Relaxed structures from a DFT study of SiMe3(NMe2) adsorbed on bare hexagonal La2O3(0001)

They can include metastable forms and reference structures, such as a clean host or a free molecule. Learned potentials proposed many of the starting structures, and made any amorphous part.

A slab (C5H15La36NO54Si), relaxed in r2SCAN+rVV10 with the first 45 atoms held:
112
Lattice="11.7859 0 0 -5.893 10.2069 0 0 0 31" pbc="T T F"
O 1.963 1.134 5
O 5.891 1.134 5
O 9.82 1.134 5
O -0.001 4.536 5
O 3.927 4.536 5
O 7.856 4.536 5
O -1.966 7.938 5
O 1.963 7.938 5
O 5.891 7.938 5
La -0.001 2.267 5.603
La 3.928 2.267 5.603
La 7.856 2.267 5.603
La -1.965 5.67 5.603
La 1.963 5.67 5.603
La 5.892 5.67 5.603
La -3.93 9.072 5.603
La -0.001 9.072 5.603
La 3.928 9.072 5.603
O 3.926 0 7.106
O 7.855 0 7.106
O 11.784 0 7.106
O 1.962 3.402 7.106
O 5.891 3.402 7.106
O 9.819 3.402 7.106
O -0.002 6.805 7.106
O 3.926 6.805 7.106
O 7.855 6.805 7.106
La 1.96 1.131 8.585
La 5.888 1.131 8.585
La 9.817 1.131 8.585
La -0.005 4.533 8.585
La 3.924 4.533 8.585
La 7.853 4.533 8.585
La -1.969 7.936 8.585
La 1.96 7.936 8.585
La 5.888 7.936 8.585
O -0.004 2.265 9.241
O 3.924 2.265 9.241
O 7.853 2.265 9.241
O -1.968 5.668 9.241
O 1.96 5.668 9.241
O 5.889 5.668 9.241
O -3.933 9.07 9.241
O -0.004 9.07 9.241
O 3.924 9.07 9.241
O 1.96 1.133 11.028
O 5.883 1.133 11.028
O 9.822 1.131 11.034
O -0.008 4.53 11.034
O 3.928 4.528 11.023
O 7.852 4.534 11.003
O -1.971 7.934 11.031
O 1.962 7.939 11.027
O 5.889 7.938 11.034
La 0.004 2.261 11.7
La 3.916 2.262 11.697
La 7.851 2.274 11.677
La -1.981 5.661 11.674
La 1.964 5.663 11.673
La 5.895 5.661 11.673
La -3.932 9.079 11.696
La -0.007 9.073 11.675
La 3.926 9.072 11.68
O 5.913 3.41 13.148
O 9.773 3.413 13.147
O 7.85 6.773 13.15
O 7.842 0.003 13.174
O 1.969 3.444 13.153
O 0.006 6.807 13.181
O 3.921 6.785 13.166
O -1.945 10.182 13.164
O 5.884 10.194 13.167
La 5.899 1.121 14.643
La 9.799 1.133 14.65
La 3.922 4.547 14.639
La 0.002 4.561 14.633
La -1.953 7.93 14.641
La 5.879 7.915 14.631
La 7.855 4.531 14.668
La 1.952 7.931 14.669
La 1.942 1.119 14.794
O -0.034 2.3 15.21
O 3.945 2.279 15.242
O -3.931 9.026 15.248
O 7.851 2.261 15.282
O -1.963 5.671 15.274
O 1.962 5.67 15.299
O 5.885 5.665 15.272
O -0.004 9.07 15.298
O 3.922 9.054 15.258
H 10.406 0.024 17.177
H 2.596 3.076 17.274
H 3.977 1.164 17.412
H -4.638 8.433 17.407
H 10.727 1.757 17.496
N 1.898 1.135 17.697
H 0.891 2.988 17.747
H -2.602 9.758 17.687
C 10.723 0.755 17.931
C 1.885 2.584 17.945
C 3.238 0.599 17.985
C -4.988 8.656 18.419
Si 0.619 0.284 18.596
H 5.871 8.108 18.603
H 9.981 0.731 18.733
H 2.172 2.834 18.976
H 3.503 0.677 19.05
H -4.237 8.281 19.118
C 0.712 0.771 20.404
H 0.431 1.814 20.564
H 1.71 0.625 20.823
H 0.022 0.155 20.985

A slab (C5H15La36NO54Si), relaxed in r2SCAN+rVV10 with the first 45 atoms held:
112
Lattice="11.7859 0 0 -5.893 10.2069 0 0 0 31" pbc="T T F"
O 1.963 1.134 5
O 5.891 1.134 5
O 9.82 1.134 5
O -0.001 4.536 5
O 3.927 4.536 5
O 7.856 4.536 5
O -1.966 7.938 5
O 1.963 7.938 5
O 5.891 7.938 5
La -0.001 2.267 5.603
La 3.928 2.267 5.603
La 7.856 2.267 5.603
La -1.965 5.67 5.603
La 1.963 5.67 5.603
La 5.892 5.67 5.603
La -3.93 9.072 5.603
La -0.001 9.072 5.603
La 3.928 9.072 5.603
O 3.926 0 7.106
O 7.855 0 7.106
O 11.784 0 7.106
O 1.962 3.402 7.106
O 5.891 3.402 7.106
O 9.819 3.402 7.106
O -0.002 6.805 7.106
O 3.926 6.805 7.106
O 7.855 6.805 7.106
La 1.96 1.131 8.585
La 5.888 1.131 8.585
La 9.817 1.131 8.585
La -0.005 4.533 8.585
La 3.924 4.533 8.585
La 7.853 4.533 8.585
La -1.969 7.936 8.585
La 1.96 7.936 8.585
La 5.888 7.936 8.585
O -0.004 2.265 9.241
O 3.924 2.265 9.241
O 7.853 2.265 9.241
O -1.968 5.668 9.241
O 1.96 5.668 9.241
O 5.889 5.668 9.241
O -3.933 9.07 9.241
O -0.004 9.07 9.241
O 3.924 9.07 9.241
O 1.959 1.132 11.003
O 5.885 1.129 11.035
O 9.82 1.126 11.024
O -0.003 4.536 11.034
O 3.922 4.532 11.031
O 7.856 4.536 11.027
O -1.964 7.936 11.034
O 1.96 7.937 11.028
O 5.884 7.938 11.028
La 0.003 2.258 11.673
La 3.912 2.259 11.674
La 7.858 2.26 11.673
La -1.966 5.67 11.68
La 1.961 5.678 11.696
La 5.886 5.671 11.674
La -3.934 9.079 11.677
La 0.004 9.066 11.701
La 3.916 9.067 11.697
O 0.021 0.009 13.148
O 3.881 0.012 13.148
O 7.862 0.041 13.152
O 1.957 3.369 13.15
O 5.898 3.405 13.182
O 9.816 3.383 13.166
O -0.009 6.793 13.166
O 3.949 6.781 13.164
O 7.843 6.806 13.175
La 9.815 1.145 14.638
La 5.895 1.158 14.633
La -0.014 4.511 14.631
La 3.941 4.527 14.641
La 5.899 7.926 14.643
La 1.963 1.129 14.669
La 7.845 4.529 14.668
La -1.987 7.936 14.651
La 1.943 7.923 14.796
O 1.961 5.625 15.248
O -0.033 9.104 15.21
O 3.946 9.085 15.24
O -0.007 2.263 15.273
O 3.93 2.268 15.275
O 7.855 2.268 15.298
O -1.97 5.651 15.258
O 5.889 5.668 15.299
O -3.935 9.065 15.281
H -1.344 6.817 17.165
H 2.589 9.897 17.262
H 1.288 5.031 17.426
H 3.991 8 17.415
H -1.06 8.55 17.516
H 3.323 6.382 17.695
N 1.913 7.952 17.698
H 0.887 9.794 17.741
C -1.044 7.541 17.933
C 1.886 9.402 17.938
C 3.258 7.43 17.99
C 0.949 5.261 18.441
H 0.03 4.703 18.643
Si 0.642 7.093 18.602
H -1.789 7.487 18.731
H 2.174 9.66 18.966
H 1.712 4.903 19.136
H 3.521 7.513 19.055
C 0.724 7.597 20.405
H 0.425 8.636 20.556
H 1.723 7.469 20.828
H 0.042 6.974 20.99

A slab (C5H15La36NO54Si), relaxed in r2SCAN+rVV10 with the first 45 atoms held:
112
Lattice="11.7859 0 0 -5.893 10.2069 0 0 0 31" pbc="T T F"
O 1.963 1.134 5
O 5.891 1.134 5
O 9.82 1.134 5
O -0.001 4.536 5
O 3.927 4.536 5
O 7.856 4.536 5
O -1.966 7.938 5
O 1.963 7.938 5
O 5.891 7.938 5
La -0.001 2.267 5.603
La 3.928 2.267 5.603
La 7.856 2.267 5.603
La -1.965 5.67 5.603
La 1.963 5.67 5.603
La 5.892 5.67 5.603
La -3.93 9.072 5.603
La -0.001 9.072 5.603
La 3.928 9.072 5.603
O 3.926 0 7.106
O 7.855 0 7.106
O 11.784 0 7.106
O 1.962 3.402 7.106
O 5.891 3.402 7.106
O 9.819 3.402 7.106
O -0.002 6.805 7.106
O 3.926 6.805 7.106
O 7.855 6.805 7.106
La 1.96 1.131 8.585
La 5.888 1.131 8.585
La 9.817 1.131 8.585
La -0.005 4.533 8.585
La 3.924 4.533 8.585
La 7.853 4.533 8.585
La -1.969 7.936 8.585
La 1.96 7.936 8.585
La 5.888 7.936 8.585
O -0.004 2.265 9.241
O 3.924 2.265 9.241
O 7.853 2.265 9.241
O -1.968 5.668 9.241
O 1.96 5.668 9.241
O 5.889 5.668 9.241
O -3.933 9.07 9.241
O -0.004 9.07 9.241
O 3.924 9.07 9.241
O 1.963 1.132 11.023
O 5.892 1.137 11.032
O 9.81 1.127 11.035
O -0.001 4.536 11.023
O 3.917 4.529 11
O 7.855 4.528 11.039
O -1.969 7.936 11.024
O 1.966 7.936 11.031
O 5.885 7.941 11.039
La -0.009 2.263 11.693
La 3.924 2.275 11.677
La 7.856 2.26 11.701
La -1.962 5.665 11.674
La 1.968 5.663 11.677
La 5.871 5.658 11.672
La -3.932 9.077 11.674
La -0.001 9.072 11.677
La 3.921 9.076 11.701
O 5.839 3.431 13.139
O 3.926 6.744 13.139
O 0.042 0.01 13.161
O -1.933 3.436 13.161
O 1.958 3.399 13.155
O -3.929 6.805 13.181
O -0.006 6.815 13.177
O -1.958 10.196 13.177
O 1.923 10.182 13.167
La 5.862 1.119 14.647
La -0.008 4.535 14.65
La 7.858 4.568 14.626
La 1.936 7.92 14.648
La 5.919 7.924 14.627
La 1.958 1.128 14.65
La 3.931 4.538 14.666
La -1.968 7.937 14.675
La 9.806 1.125 14.783
O 7.826 2.303 15.18
O 3.943 9.028 15.184
O 0.011 2.275 15.295
O 3.919 2.263 15.267
O -1.967 5.67 15.296
O 1.955 5.665 15.267
O 5.897 5.673 15.286
O -3.93 9.071 15.296
O -0.011 9.066 15.312
H 6.882 1.857 17.221
H 3.079 8.438 17.23
H -0.095 0.846 17.387
H -1.286 2.904 17.376
H 5.947 0.381 17.588
H 1.337 8.358 17.612
N 9.617 1.02 17.688
H 8.765 2.951 17.738
H 4.972 9.526 17.746
C 10.905 0.381 17.991
C 6.663 1.106 17.987
C 9.706 2.457 17.984
C 2.325 8.626 18.001
Si 8.24 0.228 18.49
H 6.189 1.613 18.83
H 2.538 7.97 18.847
H 11.188 0.491 19.048
H 9.945 2.652 19.04
C 8.443 0.356 20.348
H 8.467 1.392 20.692
H 3.458 10.068 20.701
H 1.704 10.076 20.84

A slab (C5H15La36NO54Si), relaxed in r2SCAN+rVV10 with the first 45 atoms held:
112
Lattice="11.7859 0 0 -5.893 10.2069 0 0 0 31" pbc="T T F"
O 1.963 1.134 5
O 5.891 1.134 5
O 9.82 1.134 5
O -0.001 4.536 5
O 3.927 4.536 5
O 7.856 4.536 5
O -1.966 7.938 5
O 1.963 7.938 5
O 5.891 7.938 5
La -0.001 2.267 5.603
La 3.928 2.267 5.603
La 7.856 2.267 5.603
La -1.965 5.67 5.603
La 1.963 5.67 5.603
La 5.892 5.67 5.603
La -3.93 9.072 5.603
La -0.001 9.072 5.603
La 3.928 9.072 5.603
O 3.926 0 7.106
O 7.855 0 7.106
O 11.784 0 7.106
O 1.962 3.402 7.106
O 5.891 3.402 7.106
O 9.819 3.402 7.106
O -0.002 6.805 7.106
O 3.926 6.805 7.106
O 7.855 6.805 7.106
La 1.96 1.131 8.585
La 5.888 1.131 8.585
La 9.817 1.131 8.585
La -0.005 4.533 8.585
La 3.924 4.533 8.585
La 7.853 4.533 8.585
La -1.969 7.936 8.585
La 1.96 7.936 8.585
La 5.888 7.936 8.585
O -0.004 2.265 9.241
O 3.924 2.265 9.241
O 7.853 2.265 9.241
O -1.968 5.668 9.241
O 1.96 5.668 9.241
O 5.889 5.668 9.241
O -3.933 9.07 9.241
O -0.004 9.07 9.241
O 3.924 9.07 9.241
O 1.951 1.127 11.036
O 5.893 1.131 11.027
O 9.818 1.139 11.039
O 0.006 4.53 11.035
O 3.918 4.545 11.026
O 7.846 4.529 11.024
O -1.976 7.941 11.022
O 1.955 7.927 11.042
O 5.904 7.931 10.998
La -0.004 2.272 11.703
La 3.921 2.271 11.673
La 7.853 2.271 11.678
La -1.964 5.663 11.693
La 1.956 5.662 11.702
La 5.888 5.676 11.674
La -3.94 9.064 11.678
La -0.014 9.066 11.675
La 3.944 9.06 11.671
O 3.997 6.852 13.137
O 5.874 10.138 13.138
O 3.938 0.025 13.184
O 2.007 3.381 13.155
O 5.841 3.4 13.175
O 9.777 3.419 13.153
O -0.067 6.839 13.162
O 7.865 6.777 13.165
O 1.966 10.184 13.185
La 1.984 1.108 14.639
La 9.787 1.121 14.632
La 3.952 4.517 14.638
La 1.962 7.99 14.624
La 5.863 1.131 14.679
La 7.855 4.539 14.651
La -1.957 7.913 14.667
La 5.876 7.934 14.665
La 0.022 4.525 14.776
O 1.992 5.721 15.135
O -0.01 2.227 15.153
O 7.831 2.265 15.246
O 3.911 2.269 15.34
O -1.975 5.65 15.323
O 5.888 5.662 15.283
O -3.927 9.055 15.251
O -0.008 9.07 15.304
O 3.922 9.086 15.313
H 9.851 3.023 17.014
H 0.725 0.663 17.276
H 2.158 1.71 17.427
H 2.418 5.471 17.433
H 0.215 6.342 17.471
H 2.737 3.739 17.605
N 0.695 4.301 17.681
H 9.902 1.461 17.838
C 1.245 1.369 17.928
H -1.153 5.311 17.893
C 10.117 2.529 17.951
C 2.114 4.564 17.96
C -0.09 5.478 18.074
Si 0.124 2.792 18.418
H 9.437 2.907 18.718
H 1.572 0.814 18.81
H 2.305 4.703 19.035
H 0.06 5.748 19.13
C 0.205 2.945 20.287
H 1.228 3.069 20.649
H -0.191 2.034 20.746
H -0.391 3.78 20.661
